Relaxed structures from a DFT study of these cases:
- Mg on Ga's site with added H near the interface of amorphous SiO2 on amorphous InGaZnO4 (model 2)
- Mg on Ga's site near the interface of amorphous SiO2 on amorphous InGaZnO4 (model 2)

They can include metastable forms and reference structures, such as a clean host or a free molecule. Learned potentials proposed many of the starting structures, and made any amorphous part.

A periodic cell (Ga19HIn20MgO150Si35Zn20), relaxed in r2SCAN:
246
Lattice="11 0 0 0 11 0 0 0 26.7144" pbc="T T T"
In 8.375 5.77 0.094
In 10.966 9.029 0.079
O 3.5 9.056 0.146
Zn 9.004 1.153 0.241
O 6.964 1.44 0.16
O 7.225 3.94 0.542
Zn 10.705 3.509 0.617
O 6.689 6.9 0.743
O 6.777 9.475 0.911
Zn 5.874 0.161 0.986
O 9.718 10.544 1.013
Ga 2.519 10.52 1.108
Zn 2.641 7.567 1.24
O 9.701 7.81 1.309
Zn 2.329 2.545 1.726
O 3.935 6.243 1.688
O 4.205 0.045 1.795
O 9.519 2.404 1.795
O 1.415 9.175 1.814
O 0.998 4.071 2.016
O 9.055 5.316 2.1
O 1.602 0.845 2.167
In 8.457 9.232 2.285
Zn 10.675 6.557 2.362
Zn 10.54 0.723 2.459
In 7.87 3.423 2.595
In 5.698 6.652 2.592
O 1.458 6.833 2.936
O 3.507 3.325 2.967
In 2.805 5.243 3.177
O 6.583 1.99 3.38
O 7.442 7.629 3.462
Ga 4.535 10.247 3.458
O 6.724 5.059 3.647
Ga 1.586 8.587 3.641
O 8.905 10.817 3.567
O 3.493 8.747 3.707
O 6.337 10.174 3.747
In 0.029 3.613 3.792
Ga 8.467 5.973 3.838
Zn 4.788 2.379 3.997
Zn 1.888 0.827 4.272
O 0.133 1.642 4.253
O 9.116 4.057 4.415
O 4.401 6.242 4.418
O 10.041 6.722 4.433
O 3.833 0.617 4.482
Ga 7.329 0.653 4.457
O 0.872 10.013 4.617
O 1.517 4.64 5.069
Zn 6.846 8.675 5.117
Zn 10.062 0.112 5.165
Ga 5.701 5.139 5.329
Ga 3.67 7.705 5.45
O 1.741 7.773 5.542
O 4.56 3.618 5.604
O 8.605 1.347 5.685
O 4.989 8.997 5.953
Ga 2.739 3.62 6.119
In 0.218 6.325 6.138
O 6.599 6.742 6.123
O 8.262 9.541 6.122
O 6.161 0.911 6.203
O 2.338 1.803 6.269
In 9.037 3.248 6.442
O 7.027 4.233 6.413
In 4.27 0.035 6.489
Ga 1.034 9.478 6.463
O 10.96 10.987 6.942
O 3.924 6.674 7.026
Zn 6.057 2.655 7.132
O 9.525 5.312 7.114
O 2.641 9.881 7.237
Zn 7.845 0.403 7.323
Ga 7.733 5.828 7.267
Ga 0.889 1.484 7.425
O 10.888 3.025 7.457
Zn 5.5 7.745 7.503
O 10.806 8.322 7.453
Ga 8.978 8.819 7.613
O 2.762 4.122 7.878
O 8.06 2.313 8.169
O 1.033 6.107 8.203
Ga 2.934 5.96 8.375
O 8.151 7.34 8.391
O 4.357 0.594 8.543
Zn 0.097 4.461 8.748
Zn 3.373 2.521 8.806
H 7.031 4.215 8.82
O 8.305 10.113 8.8
O 5.464 2.978 8.898
O 7.069 5.167 9.045
O 5.372 8.764 9.045
O 1.681 1.469 9.1
Ga 0.615 7.858 9.228
In 3.479 9.739 9.166
O 2.495 7.852 9.54
Ga 8.73 6.153 9.823
Ga 8.603 2.662 9.872
O 4.019 5.805 9.853
O 0.43 9.614 10.042
Zn 9.738 10.534 10.059
O 9.933 1.465 10.246
Mg 5.287 4.426 10.237
O 9.451 4.388 10.159
In 5.288 1.341 10.325
O 10.299 7.097 10.253
In 6.914 8.9 10.39
Ga 0.669 1.969 10.523
O 3.848 2.919 10.763
O 0.981 3.814 10.799
Ga 3.631 7.127 11.115
O 3.461 10.653 11.052
O 7.312 2.24 11.15
O 7.836 7.04 11.181
O 6.064 10.679 11.307
O 8.632 9.7 11.549
Ga 2.664 3.964 11.64
In 1.54 10.116 11.73
O 5.287 7.918 11.844
Zn 10.525 4.673 11.96
O 0.971 1.132 12.105
O 5.612 4.765 12.186
O 2.86 5.738 12.234
In 9.634 7.95 12.272
O 2.686 8.301 12.289
In 7.596 0.428 12.467
Zn 6.857 3.434 12.793
In 6.67 6.44 12.828
In 4.359 9.693 12.758
O 10.757 6.314 12.872
Zn 1.481 6.991 13.21
O 0.271 9.111 13.272
O 2.655 3.418 13.395
O 6.218 1.816 13.543
O 8.146 4.751 13.524
O 10.373 3.446 13.626
O 9.017 0.69 13.835
O 2.444 10.499 13.805
In 1.017 2.111 13.904
O 8.13 7.638 13.857
In 3.694 5.074 14.116
O 5.599 10.463 14.204
O 5.336 6.36 14.496
Si 1.137 9.847 14.472
Si 9.203 4.086 14.589
Si 5.623 0.969 14.799
O 0.205 0.078 15.022
O 2.325 6.477 15.031
Si 9.561 10.992 15.153
O 4.174 1.541 15.257
O 8.281 3.03 15.42
Si 8.182 8.139 15.398
O 9.028 9.5 15.388
O 1.676 2.523 15.742
O 4.045 8.319 15.731
O 1.418 8.844 15.697
O 9.887 4.975 15.783
Si 5.328 7.335 15.812
O 6.641 8.237 15.914
Si 2.544 7.739 16.038
O 6.617 1.119 16.086
Si 3.204 2.468 16.142
O 3.95 4.021 16.121
O 9.223 0.82 16.491
Si 7.997 1.863 16.502
O 8.892 7.207 16.489
O 5.13 6.274 17.026
Si 9.425 5.821 17.092
Si 4.678 4.776 17.422
O 2.489 7.477 17.622
O 3.196 2.011 17.68
O 5.94 3.911 17.861
O 8.263 5.071 17.933
O 7.99 2.432 18.012
O 10.58 6.171 18.171
O 0.767 0.797 18.395
Si 7.414 3.84 18.531
O 3.64 4.823 18.635
Si 2.037 1.789 18.779
Si 2.565 7.909 19.179
O 9.877 9.787 19.248
O 1.396 3.189 19.27
O 2.982 9.45 19.424
Si 10.868 0.066 19.548
Si 10.86 6.55 19.729
O 1.135 7.532 19.809
O 2.91 1.078 19.95
O 3.657 7.045 19.981
O 7.369 3.861 20.142
Si 3.8 5.453 20.128
O 9.936 1.147 20.341
O 9.686 7.435 20.435
O 0.121 5.149 20.524
Si 2.568 10.601 20.501
Si 9.298 9.002 20.595
O 0.97 10.519 20.616
Si 1.262 3.998 20.665
O 5.259 5.24 20.715
O 2.658 4.752 21.022
O 7.705 9.064 20.959
Si 6.484 4.444 21.372
Si 9.402 0.602 21.783
O 1.005 2.875 21.8
O 9.831 9.99 21.828
O 7.779 0.551 21.888
O 3.204 10.467 21.952
Si 7.249 10.025 22.218
O 5.849 3.249 22.253
O 7.328 5.47 22.259
O 5.659 9.885 22.319
O 10.041 1.529 22.936
Si 4.396 10.606 23.011
Si 0.463 2.271 23.188
O 4.853 1.106 23.385
O 9.601 4.981 23.412
O 8.799 7.401 23.375
Si 8.243 5.876 23.526
Si 5.288 2.633 23.617
O 7.849 9.742 23.707
O 1.376 1.218 24.038
O 3.934 3.368 24.191
O 0.465 3.483 24.243
O 0.918 6.012 24.29
Si 8.859 8.665 24.388
O 3.874 9.909 24.362
Si 10.76 4.895 24.509
O 6.441 2.818 24.757
O 3.196 7.35 24.813
O 7.534 5.632 24.928
O 10.298 9.164 24.85
Si 2.034 6.379 25.404
Si 3.98 8.663 25.374
O 5.563 8.325 25.458
Si 1.188 1.268 25.663
Si 3.444 3.527 25.723
O 8.142 8.184 25.793
O 2.734 4.962 25.924
O 10.213 4.909 26.058
O 10.766 1.83 26.201
O 2.362 2.365 26.263
O 1.512 10.81 26.27
Si 6.35 2.902 26.378
O 1.279 7.15 26.607
Si 6.72 8.248 26.551
O 4.744 3.179 26.675

A periodic cell (Ga19HIn20MgO150Si35Zn20), relaxed in r2SCAN:
246
Lattice="11 0 0 0 11 0 0 0 26.7144" pbc="T T T"
In 8.392 5.795 0.118
In 10.976 9.017 0.075
Zn 9.018 1.145 0.244
O 6.98 1.452 0.157
O 3.496 9.036 0.153
Zn 10.711 3.507 0.618
O 7.232 3.954 0.553
O 6.687 6.911 0.761
O 6.773 9.486 0.92
Zn 5.889 0.188 1.002
O 9.729 10.528 1.006
Ga 2.525 10.502 1.112
Zn 2.643 7.543 1.248
O 9.701 7.785 1.292
Zn 2.342 2.526 1.732
O 3.936 6.222 1.715
O 4.215 0.028 1.796
O 9.529 2.398 1.804
O 1.428 9.156 1.828
O 1.009 4.048 2.018
O 9.063 5.309 2.113
O 1.612 0.827 2.169
In 8.461 9.21 2.276
Zn 10.675 6.559 2.385
Zn 10.548 0.7 2.458
In 7.867 3.413 2.591
In 5.694 6.645 2.614
O 3.514 3.298 2.984
O 1.464 6.815 2.95
In 2.804 5.216 3.197
O 6.581 1.96 3.354
O 7.446 7.612 3.468
Ga 4.543 10.221 3.452
O 8.909 10.794 3.549
O 6.721 5.041 3.647
Ga 1.633 8.561 3.657
O 3.531 8.711 3.731
In 0.018 3.573 3.778
O 6.338 10.149 3.781
Ga 8.467 5.954 3.855
Zn 4.797 2.352 4.024
Zn 1.895 0.802 4.283
O 0.132 1.605 4.25
Ga 7.333 0.637 4.447
O 9.115 4.049 4.411
O 10.037 6.729 4.433
O 3.842 0.58 4.494
O 4.398 6.209 4.464
O 0.903 9.976 4.636
O 1.502 4.613 5.059
Zn 6.872 8.639 5.13
Zn 10.057 0.061 5.158
Ga 5.718 5.101 5.339
Ga 3.694 7.641 5.527
O 4.551 3.596 5.61
O 1.785 7.733 5.569
O 8.616 1.329 5.656
O 5.018 8.931 5.998
Ga 2.73 3.585 6.093
In 0.215 6.318 6.126
O 6.637 6.689 6.137
O 8.291 9.555 6.096
O 6.161 0.928 6.211
O 2.315 1.771 6.254
In 8.999 3.229 6.424
O 7.024 4.19 6.408
Ga 1.066 9.458 6.48
In 4.314 10.97 6.482
O 10.959 10.951 6.939
O 9.538 5.297 7.114
O 3.964 6.608 7.147
Zn 6.085 2.676 7.235
Zn 7.844 0.387 7.289
O 2.673 9.837 7.27
Ga 0.854 1.474 7.4
O 10.831 2.992 7.449
Ga 7.719 5.76 7.358
O 10.839 8.303 7.445
Zn 5.585 7.691 7.525
Ga 9.022 8.833 7.583
O 2.705 4.045 7.859
O 7.983 2.256 8.157
O 1.031 6.102 8.202
Ga 2.898 5.841 8.417
O 8.156 7.418 8.366
O 4.429 0.521 8.535
Zn 3.351 2.397 8.732
Zn 10.978 4.504 8.675
O 8.346 10.137 8.781
O 5.264 3.014 8.941
O 1.661 1.442 9.069
O 7.219 5.201 9.079
O 5.388 8.676 9.085
Ga 0.625 7.811 9.241
In 3.52 9.678 9.192
O 2.555 7.746 9.605
Ga 8.591 2.749 9.808
Ga 8.669 6.171 9.835
Mg 5.603 4.649 9.978
O 0.471 9.585 10.009
Zn 9.809 10.6 10.008
O 3.75 5.43 10.064
In 5.469 1.327 10.212
O 9.947 1.538 10.177
O 9.513 4.392 10.172
O 10.283 7.079 10.25
In 7.026 8.94 10.293
Ga 0.669 2.082 10.462
O 1.092 3.892 10.756
O 3.686 2.488 10.923
O 3.448 10.637 11.046
O 7.331 2.211 11.089
Ga 3.569 7.133 11.2
O 7.832 7.127 11.201
O 6.097 10.645 11.269
H 3.212 1.828 11.46
Ga 2.845 4.195 11.454
O 8.711 9.762 11.513
In 1.514 10.145 11.725
Zn 10.619 4.746 11.901
O 5.707 4.769 11.94
O 5.213 7.875 11.855
O 1.03 1.198 12.019
In 9.614 7.979 12.27
O 2.641 8.377 12.339
In 7.614 0.426 12.446
O 2.822 5.854 12.372
Zn 6.844 3.449 12.71
In 4.357 9.698 12.745
In 6.627 6.433 12.8
O 10.742 6.36 12.884
O 2.731 3.462 13.218
Zn 1.421 7.109 13.285
O 0.26 9.163 13.306
O 6.219 1.837 13.491
O 8.102 4.759 13.514
O 10.386 3.512 13.58
O 9.005 0.733 13.83
In 1.063 2.213 13.795
O 8.103 7.638 13.839
O 2.418 10.609 13.794
In 3.503 5.089 14.236
O 5.595 10.495 14.178
O 5.273 6.292 14.475
Si 1.133 9.936 14.484
Si 9.201 4.122 14.551
Si 5.623 1.008 14.758
O 0.182 0.143 15.034
Si 9.543 0.022 15.145
O 2.204 6.519 15.125
O 4.171 1.578 15.218
O 8.99 9.526 15.343
O 8.325 3.045 15.406
Si 8.16 8.153 15.372
O 1.705 2.657 15.632
O 9.871 5.028 15.747
O 4.029 8.305 15.68
O 1.444 8.949 15.72
Si 5.301 7.306 15.767
O 6.609 8.214 15.865
O 6.6 1.181 16.054
Si 3.197 2.482 16.118
Si 2.522 7.805 16.073
O 3.942 4.029 16.154
O 9.182 0.812 16.5
Si 7.993 1.895 16.486
O 8.88 7.253 16.486
O 5.104 6.29 17.02
Si 9.416 5.857 17.069
Si 4.671 4.798 17.445
O 3.124 1.971 17.632
O 2.509 7.562 17.656
O 5.931 3.94 17.889
O 8.258 5.1 17.913
O 7.982 2.464 17.997
O 10.572 6.197 18.155
O 0.731 0.797 18.401
Si 7.418 3.871 18.53
O 3.624 4.843 18.65
Si 2.001 1.788 18.771
Si 2.561 7.935 19.227
O 1.379 3.197 19.258
O 9.868 9.782 19.262
O 2.987 9.467 19.499
Si 10.843 0.07 19.564
Si 10.846 6.559 19.72
O 1.119 7.544 19.821
O 2.894 1.101 19.94
O 3.639 7.047 20.021
O 7.383 3.897 20.143
Si 3.783 5.454 20.152
O 9.901 1.147 20.35
O 9.668 7.431 20.435
O 0.106 5.152 20.507
Si 2.553 10.641 20.537
Si 9.279 8.997 20.605
O 0.954 10.553 20.64
Si 1.24 3.997 20.66
O 5.242 5.228 20.733
O 2.637 4.742 21.032
O 7.687 9.06 20.967
Si 6.484 4.448 21.38
Si 9.379 0.598 21.795
O 0.973 2.87 21.791
O 9.812 9.987 21.837
O 7.757 0.547 21.899
O 3.187 10.552 21.991
O 5.864 3.232 22.248
Si 7.226 10.02 22.226
O 7.308 5.473 22.285
O 5.634 9.883 22.32
O 10.025 1.521 22.946
Si 4.395 10.622 23.037
Si 0.449 2.266 23.188
O 4.895 1.101 23.437
O 9.594 4.986 23.419
O 8.789 7.406 23.382
Si 8.236 5.881 23.544
Si 5.312 2.639 23.628
O 7.828 9.739 23.715
O 1.37 1.216 24.035
O 3.951 3.37 24.189
O 0.455 3.48 24.239
O 0.918 6.005 24.29
Si 8.848 8.67 24.395
O 3.866 9.905 24.374
Si 10.756 4.893 24.512
O 6.466 2.851 24.76
O 3.197 7.343 24.809
O 10.29 9.168 24.851
O 7.543 5.645 24.954
Si 2.037 6.37 25.401
Si 3.978 8.654 25.38
O 5.561 8.322 25.464
Si 1.196 1.262 25.662
Si 3.455 3.521 25.721
O 8.135 8.198 25.805
O 2.739 4.955 25.922
O 10.216 4.907 26.063
O 10.777 1.826 26.206
O 2.375 2.356 26.256
O 1.52 10.802 26.27
Si 6.365 2.917 26.381
O 1.284 7.142 26.606
Si 6.713 8.255 26.563
O 4.755 3.176 26.674

A periodic cell (Ga19HIn20MgO150Si35Zn20, charge +2), relaxed in HSE06:
246
Lattice="11 0 0 0 11 0 0 0 26.7144" pbc="T T T"
In 8.296 5.679 -0.001
O 3.534 9.111 0.138
In 10.957 9.077 0.09
Zn 8.971 1.171 0.196
O 6.906 1.415 0.161
O 7.185 3.901 0.532
Zn 10.678 3.533 0.575
O 6.704 6.867 0.73
Zn 5.806 0.062 0.851
O 6.78 9.432 0.916
O 9.695 10.597 1.026
Ga 2.514 10.565 1.099
Zn 2.668 7.618 1.201
O 9.774 7.934 1.411
Zn 2.301 2.602 1.651
O 3.958 6.301 1.696
O 4.195 0.087 1.8
O 9.492 2.432 1.76
O 1.454 9.209 1.813
O 0.966 4.124 1.985
O 9.028 5.366 2.027
O 1.588 0.901 2.163
Zn 10.719 6.538 2.265
In 8.468 9.286 2.284
Zn 10.522 0.787 2.425
In 7.876 3.455 2.563
In 5.725 6.681 2.568
O 1.474 6.849 2.943
O 3.419 3.354 2.981
In 2.83 5.296 3.143
O 6.601 2.087 3.481
O 7.432 7.674 3.462
Ga 4.515 10.285 3.452
O 6.759 5.107 3.635
Ga 1.599 8.605 3.621
O 8.868 10.869 3.599
O 3.5 8.78 3.741
In 0.081 3.63 3.762
Ga 8.492 6.042 3.754
O 6.303 10.211 3.777
Zn 4.745 2.382 3.884
Zn 1.846 0.817 4.216
O 0.101 1.675 4.278
O 9.156 4.066 4.324
Ga 7.315 0.672 4.448
O 4.418 6.25 4.412
O 10.061 6.707 4.412
O 3.791 0.643 4.503
O 0.876 10.018 4.611
O 1.512 4.646 5.104
Zn 6.831 8.684 5.115
Zn 10.032 0.141 5.169
Ga 5.75 5.186 5.294
Ga 3.678 7.702 5.446
O 1.75 7.797 5.544
O 4.576 3.632 5.564
O 8.53 1.35 5.811
O 4.993 8.983 5.986
Ga 2.748 3.647 6.119
In 0.24 6.349 6.089
O 8.238 9.53 6.148
O 6.105 0.846 6.221
O 6.604 6.677 6.197
In 8.995 3.305 6.274
O 2.271 1.867 6.356
O 7.039 4.172 6.397
Ga 1.039 9.472 6.445
In 4.231 10.981 6.474
Zn 5.859 2.673 6.797
O 10.932 10.95 6.92
O 3.909 6.697 7.028
O 9.521 5.312 7.084
Zn 7.721 0.25 7.285
O 2.625 9.903 7.275
Ga 0.763 1.487 7.413
Ga 7.7 5.754 7.393
O 10.64 2.936 7.519
Zn 5.503 7.727 7.532
O 10.83 8.31 7.461
Ga 9.002 8.803 7.618
O 3.025 4.093 7.881
O 1.061 6.024 8.142
Ga 2.959 5.957 8.387
O 8.129 7.394 8.405
O 4.303 0.692 8.545
O 7.625 2.296 8.521
Zn 10.83 4.563 8.584
Zn 3.178 2.368 8.738
O 6.226 2.62 8.786
O 8.325 10.118 8.807
O 1.536 1.433 9.106
O 7.281 5.127 9.11
O 5.391 8.821 9.052
Ga 0.62 7.826 9.22
In 3.481 9.696 9.163
O 2.498 7.79 9.512
O 4.183 5.83 9.787
Mg 5.607 4.47 9.869
Ga 8.668 6.161 9.86
Ga 8.579 2.79 10.076
O 0.412 9.561 10.11
Zn 9.744 10.575 10.086
O 9.887 1.523 10.188
O 9.563 4.388 10.249
O 10.292 7.051 10.202
In 5.309 1.244 10.337
In 6.991 8.909 10.349
O 4.139 3 10.476
Ga 0.606 2.005 10.553
O 1.166 3.755 10.902
O 3.493 10.624 11.035
Ga 3.767 7.076 11.118
O 7.889 7.109 11.24
O 7.332 2.231 11.306
O 6.101 10.646 11.309
Ga 2.894 3.854 11.575
O 8.664 9.724 11.569
In 1.576 10.109 11.724
Zn 10.704 4.709 11.943
O 5.928 4.818 11.889
O 5.365 7.913 11.884
O 0.936 1.095 12.098
H 4.988 4.992 12.098
In 9.7 7.97 12.219
O 2.757 8.226 12.235
O 3.346 5.556 12.253
In 7.544 0.371 12.575
O 10.884 6.366 12.797
In 4.404 9.658 12.758
Zn 6.96 3.407 12.892
In 6.782 6.52 12.91
O 2.782 3.299 13.323
Zn 1.488 7.176 13.286
O 0.379 9.066 13.31
O 6.131 1.875 13.593
O 10.415 3.506 13.629
O 8.144 4.779 13.585
O 2.513 10.474 13.756
O 9.021 0.676 13.854
In 1.028 2.135 13.859
O 8.289 7.629 13.875
O 5.689 10.49 14.146
In 3.461 5.008 14.323
O 5.318 6.206 14.438
Si 1.21 9.879 14.485
Si 9.243 4.112 14.616
Si 5.638 0.966 14.841
O 0.243 0.097 14.975
O 2.238 6.517 15.074
Si 9.598 10.994 15.166
O 4.176 1.427 15.358
O 8.341 3.016 15.407
Si 8.255 8.126 15.418
O 9.059 9.509 15.419
O 4.099 8.229 15.646
O 1.726 2.581 15.666
Si 5.362 7.217 15.741
O 1.523 8.928 15.736
O 9.906 5.008 15.802
O 6.67 8.127 15.794
O 6.678 1.109 16.081
Si 2.592 7.774 16.077
Si 3.204 2.4 16.186
O 3.961 3.952 16.163
O 9.286 0.831 16.494
Si 8.052 1.863 16.507
O 8.93 7.229 16.546
O 5.154 6.202 16.977
Si 9.438 5.825 17.133
Si 4.705 4.73 17.457
O 2.575 7.512 17.642
O 3.127 1.963 17.709
O 5.957 3.861 17.885
O 8.252 5.067 17.92
O 8.038 2.434 18.006
O 10.586 6.147 18.212
O 0.732 0.796 18.43
Si 7.44 3.824 18.543
O 3.651 4.831 18.64
Si 1.991 1.78 18.836
Si 2.596 7.922 19.215
O 1.384 3.201 19.291
O 9.847 9.787 19.269
O 3.008 9.459 19.456
Si 10.844 0.051 19.581
Si 10.877 6.562 19.761
O 1.149 7.544 19.786
O 2.871 1.08 19.999
O 3.665 7.037 20.014
O 7.402 3.845 20.146
Si 3.814 5.447 20.144
O 9.928 1.141 20.372
O 9.709 7.445 20.462
Si 2.551 10.592 20.532
O 0.153 5.175 20.564
Si 9.29 9.002 20.621
O 0.956 10.48 20.62
Si 1.273 4.009 20.688
O 5.286 5.227 20.679
O 2.684 4.734 21.034
O 7.701 9.053 20.982
Si 6.511 4.458 21.357
Si 9.389 0.602 21.808
O 0.997 2.887 21.813
O 7.771 0.543 21.917
O 9.818 9.993 21.851
O 3.181 10.449 21.983
O 7.358 5.518 22.193
Si 7.244 10.017 22.233
O 5.881 3.287 22.265
O 5.654 9.894 22.316
O 10.027 1.541 22.952
Si 4.398 10.622 23.001
Si 0.444 2.288 23.191
O 4.834 1.134 23.334
O 9.597 4.99 23.393
O 8.835 7.408 23.384
Si 8.247 5.895 23.479
Si 5.281 2.647 23.595
O 7.827 9.722 23.729
O 1.361 1.238 24.036
O 3.931 3.386 24.171
O 0.452 3.501 24.247
O 0.909 6.035 24.291
Si 8.864 8.667 24.396
O 3.922 9.949 24.381
Si 10.753 4.917 24.487
O 6.414 2.793 24.759
O 7.485 5.624 24.849
O 3.181 7.395 24.815
O 10.278 9.204 24.882
Si 2.028 6.41 25.393
Si 3.997 8.687 25.366
O 5.568 8.308 25.47
Si 1.17 1.297 25.65
Si 3.431 3.556 25.69
O 8.163 8.143 25.802
O 2.742 4.997 25.904
O 10.183 4.937 26.031
O 10.75 1.847 26.193
O 2.336 2.408 26.249
O 1.502 10.85 26.28
Si 6.3 2.867 26.368
Si 6.738 8.213 26.542
O 1.282 7.169 26.611
O 4.707 3.182 26.666

A periodic cell (Ga19HIn20MgO150Si35Zn20, charge +2), relaxed in HSE06:
246
Lattice="11 0 0 0 11 0 0 0 26.7144" pbc="T T T"
In 0.016 9.084 0.049
O 1.371 6.955 0.055
O 3.59 9.132 0.108
Zn 8.946 1.085 0.179
O 6.931 1.317 0.16
O 7.209 3.832 0.527
Zn 10.638 3.395 0.564
O 6.767 6.848 0.683
O 6.855 9.392 0.926
Zn 5.852 0.009 0.988
O 9.748 10.536 0.976
Ga 2.554 10.554 1.082
Zn 2.808 7.669 1.238
O 9.944 7.83 1.348
Zn 2.271 2.644 1.641
Zn 0.067 6.266 1.65
O 9.45 2.347 1.737
O 4.056 6.342 1.749
O 1.522 9.164 1.795
O 4.203 0.044 1.868
O 0.876 4.14 1.947
O 9.103 5.34 2.014
O 1.573 0.898 2.069
In 8.619 9.183 2.225
Zn 10.505 0.772 2.419
In 7.943 3.494 2.607
In 5.856 6.72 2.562
O 3.406 3.382 2.949
O 1.442 6.752 3.005
In 2.955 5.35 3.241
O 6.609 2.091 3.386
O 7.561 7.71 3.418
O 8.941 10.822 3.519
O 6.865 5.164 3.627
Ga 1.55 8.515 3.621
Ga 4.505 10.294 3.566
Ga 8.698 6.083 3.738
In 0.19 3.646 3.846
O 3.467 8.787 3.754
O 6.315 10.256 3.796
Zn 4.767 2.418 3.887
Zn 1.856 0.69 4.05
Ga 7.392 0.699 4.326
O 0.217 1.668 4.284
O 9.264 4.098 4.385
O 4.503 6.346 4.437
O 3.74 0.692 4.54
O 0.875 9.97 4.585
O 9.967 6.851 4.763
Zn 6.938 8.743 5.084
Zn 10.053 0.126 5.154
O 1.647 4.617 5.158
Ga 5.827 5.252 5.262
O 4.639 3.716 5.455
Ga 3.712 7.792 5.456
O 8.555 1.375 5.64
O 1.785 7.812 5.604
O 4.993 9.132 5.952
Ga 2.921 3.666 6.142
O 6.665 6.858 6.14
In 0.292 6.325 6.21
O 8.289 9.645 6.152
O 6.051 1.025 6.325
In 8.987 3.287 6.387
O 7.079 4.352 6.373
Ga 1.123 9.483 6.457
In 4.223 0.155 6.577
O 2.53 1.948 6.743
O 0.014 10.979 6.877
Zn 6.008 2.83 7.049
O 3.963 6.822 7.062
Zn 7.731 0.451 7.294
O 9.516 5.305 7.286
Ga 7.757 5.899 7.291
O 10.799 3.003 7.426
Zn 5.555 7.904 7.437
O 2.663 9.995 7.366
Ga 0.812 1.496 7.453
O 10.892 8.359 7.548
Ga 9.073 8.905 7.591
O 3.371 4.209 7.955
O 7.834 2.394 8.1
O 1.198 5.837 8.086
O 4.713 3.722 8.289
O 8.198 7.465 8.406
Ga 3.002 6.223 8.471
Zn 10.87 4.519 8.697
O 4.401 0.667 8.799
Zn 3.143 2.218 8.838
O 8.371 10.175 8.799
O 6.924 5.412 9.094
O 5.4 8.717 9.117
O 1.379 1.46 9.225
H 6.27 6.119 9.212
Ga 0.554 8.068 9.342
In 3.568 9.725 9.271
O 2.416 7.884 9.498
Ga 8.263 2.829 9.813
Ga 8.693 6.259 9.847
O 4.159 5.948 9.903
O 9.287 4.462 10.149
O 0.36 9.759 10.137
In 7.084 9.009 10.227
Zn 9.643 10.693 10.197
Mg 5.279 4.326 10.255
O 10.318 7.113 10.276
O 9.57 1.641 10.416
Ga 0.353 2.023 10.62
O 3.776 2.924 10.65
In 5.026 1.225 10.79
O 6.662 2.825 10.756
O 0.845 3.808 10.857
O 7.768 7.107 11.213
O 6.324 10.741 11.176
Ga 3.633 7.069 11.268
O 3.541 10.566 11.253
Ga 2.548 3.896 11.616
O 8.665 9.642 11.602
In 1.508 10.179 11.793
Zn 10.374 4.665 11.968
O 0.861 1.154 12.148
O 5.143 7.871 12.12
O 2.764 5.658 12.201
In 9.616 7.937 12.347
O 2.499 8.227 12.284
O 5.421 4.8 12.371
Zn 6.775 3.432 12.726
O 10.653 6.279 12.917
In 6.646 6.456 12.878
In 7.417 10.884 12.851
In 4.11 9.413 13.14
Zn 1.42 6.804 13.249
O 0.148 9.2 13.248
O 2.688 3.331 13.342
O 6.152 1.754 13.384
O 8.093 4.682 13.505
O 10.31 3.397 13.611
In 0.99 2.165 13.933
O 8.069 7.706 13.915
O 2.352 10.438 13.889
O 8.887 0.461 14.016
In 3.838 4.983 14.003
O 5.595 10.482 14.129
Si 1.008 9.78 14.507
Si 9.161 4.044 14.591
O 5.422 6.296 14.592
Si 5.565 1.022 14.727
O 2.387 6.335 14.974
O 4.122 1.57 15.167
O 0.151 10.993 15.172
Si 9.523 10.856 15.345
O 8.302 2.973 15.456
Si 8.101 8.075 15.503
O 3.974 8.305 15.497
O 1.309 8.633 15.581
O 9.082 9.337 15.635
O 1.673 2.573 15.74
O 9.881 4.967 15.728
Si 5.285 7.357 15.81
Si 2.514 7.63 15.945
O 6.546 8.332 15.93
O 6.562 1.132 15.986
Si 3.203 2.504 16.128
O 3.98 4.027 16.105
Si 7.935 1.814 16.52
O 8.577 6.97 16.543
O 9.127 0.739 16.615
Si 9.447 5.737 17.095
O 4.96 6.39 17.055
Si 4.708 4.826 17.391
O 2.532 7.487 17.53
O 3.231 1.98 17.634
O 6.108 4.134 17.653
O 7.803 2.314 18.034
O 10.633 6.29 18.039
O 8.56 4.832 18.077
O 0.818 0.793 18.364
Si 7.428 3.793 18.524
O 3.785 4.715 18.683
Si 2.089 1.772 18.758
Si 2.619 7.9 19.096
O 1.463 3.172 19.247
O 9.928 9.796 19.195
O 3.032 9.439 19.332
Si 10.923 0.061 19.518
Si 10.903 6.57 19.628
O 1.201 7.514 19.733
O 2.974 1.053 19.909
O 3.72 7.027 19.865
O 7.223 3.806 20.105
Si 3.833 5.452 20.138
O 9.995 1.147 20.306
O 0.119 5.142 20.38
O 9.749 7.447 20.361
Si 2.63 10.568 20.434
Si 9.355 9.006 20.537
Si 1.267 4.016 20.611
O 1.034 10.499 20.565
O 5.225 5.283 20.871
O 7.77 9.049 20.915
O 2.63 4.81 20.986
Si 6.471 4.429 21.388
Si 9.444 0.598 21.736
O 7.826 0.528 21.849
O 1.001 2.932 21.782
O 9.887 9.993 21.77
O 3.29 10.398 21.868
O 7.438 5.42 22.177
Si 7.327 9.996 22.183
O 5.891 3.227 22.287
O 5.744 9.822 22.305
O 10.065 1.533 22.893
Si 4.459 10.536 22.944
Si 0.479 2.279 23.151
O 4.895 1.035 23.341
O 8.848 7.379 23.336
O 9.679 4.987 23.407
Si 8.303 5.855 23.458
Si 5.32 2.554 23.607
O 7.949 9.728 23.671
O 1.381 1.203 23.993
O 3.958 3.268 24.182
O 0.488 3.453 24.255
Si 8.936 8.634 24.349
O 3.906 9.822 24.276
O 0.987 5.976 24.38
Si 10.809 4.875 24.517
O 6.45 2.721 24.771
O 7.537 5.592 24.827
O 10.383 9.099 24.824
O 3.232 7.309 24.929
Si 4.046 8.649 25.351
Si 2.116 6.282 25.488
O 5.626 8.316 25.453
Si 1.175 1.23 25.608
Si 3.477 3.424 25.703
O 8.222 8.165 25.763
O 2.837 4.877 25.954
O 10.225 4.886 26.062
O 10.744 1.756 26.151
O 2.338 2.322 26.241
O 1.526 10.781 26.238
Si 6.337 2.772 26.384
Si 6.807 8.211 26.514
O 4.737 3.037 26.684
In 8.299 5.596 26.704
